Relaxed structures: R3m MoS2(0001) on Fm-3m ZrO2(111)

4 cells of MoS2(0001) on 3 of ZrO2(111), with [11-20] along [1-21]; the film is strained by −2.1% and −2.1% in the plane and +1.3% along its normal. The learned potential PET-MAD placed the film on the substrate, for up to three pairs of terminations. DFT then relaxed up to 6 Å on each side of the interface, with the rest of the substrate held and the rest of the film rigid, and the same atoms of each slab alone.

The strained slab of R3m MoS2(0001) alone (16 Mo and 32 S atoms), relaxed in r2SCAN+rVV10:
48
Lattice="0 6.2226 0 -5.3889 -3.1113 0 0 0 35.84" pbc="T T F"
S -2.726 0.898 7.023
S -0.033 2.454 7.023
S -2.726 4.009 7.023
S -0.033 5.565 7.022
Mo -4.524 -2.215 8.595
Mo -1.83 -0.659 8.595
Mo -4.524 0.896 8.595
Mo -1.83 2.452 8.595
S -2.727 0.898 10.168
S -0.033 2.453 10.167
S -2.728 4.009 10.167
S -0.032 5.564 10.167
S -3.624 -0.655 13.208
S -0.929 0.901 13.208
S -3.624 2.456 13.208
S -0.929 4.012 13.208
Mo -2.726 0.901 14.782
Mo -0.032 2.457 14.782
Mo -2.726 4.012 14.782
Mo -0.032 5.568 14.782
S -3.623 -0.654 16.355
S -0.929 0.902 16.355
S -3.623 2.458 16.355
S -0.929 4.013 16.355
S -4.522 -2.211 19.489
S -1.827 -0.655 19.489
S -4.522 0.901 19.489
S -1.827 2.456 19.489
Mo -3.624 -0.654 21.063
Mo -0.93 0.901 21.063
Mo -3.624 2.457 21.063
Mo -0.93 4.012 21.063
S -4.521 -2.209 22.636
S -1.827 -0.654 22.636
S -4.521 0.902 22.636
S -1.827 2.458 22.636
S -2.73 0.907 25.672
S -0.035 2.463 25.672
S -2.73 4.019 25.672
S -0.035 5.574 25.672
Mo -4.527 -2.206 27.244
Mo -1.833 -0.65 27.244
Mo -4.527 0.906 27.244
Mo -1.833 2.461 27.244
S -2.73 0.907 28.818
S -0.035 2.463 28.818
S -2.73 4.018 28.818
S -0.035 5.574 28.818
